Relaxed crystal structures

Ti3Te (Pm-3n), relaxed in PBEsol:
{"group": "Pm-3n", "cell": {"a": 5.127}, "sites": [["Te", "2a", 0, 0, 0], ["Ti", "6c", 0.25, 0, 0.5]]}

Ti2SbTe (P-6m2), relaxed in PBEsol:
{"group": "P-6m2", "cell": {"a": 3.87, "c": 6.5}, "sites": [["Ti", "2g", 0, 0, 0.2493], ["Sb", "1c", "1/3", "2/3", 0], ["Te", "1f", "2/3", "1/3", 0.5]]}

TiGeTe (P4/nmm), relaxed in PBEsol:
{"group": "P4/nmm", "origin": 2, "cell": {"a": 3.725, "c": 8.114}, "sites": [["Ge", "2a", 0.75, 0.25, 0], ["Ti", "2c", 0.25, 0.25, 0.2479], ["Te", "2c", 0.25, 0.25, 0.6234]]}

TiSnTe (P4/nmm), relaxed in PBEsol:
{"group": "P4/nmm", "origin": 2, "cell": {"a": 3.97, "c": 8.26}, "sites": [["Sn", "2a", 0.75, 0.25, 0], ["Ti", "2c", 0.25, 0.25, 0.2651], ["Te", "2c", 0.25, 0.25, 0.6189]]}
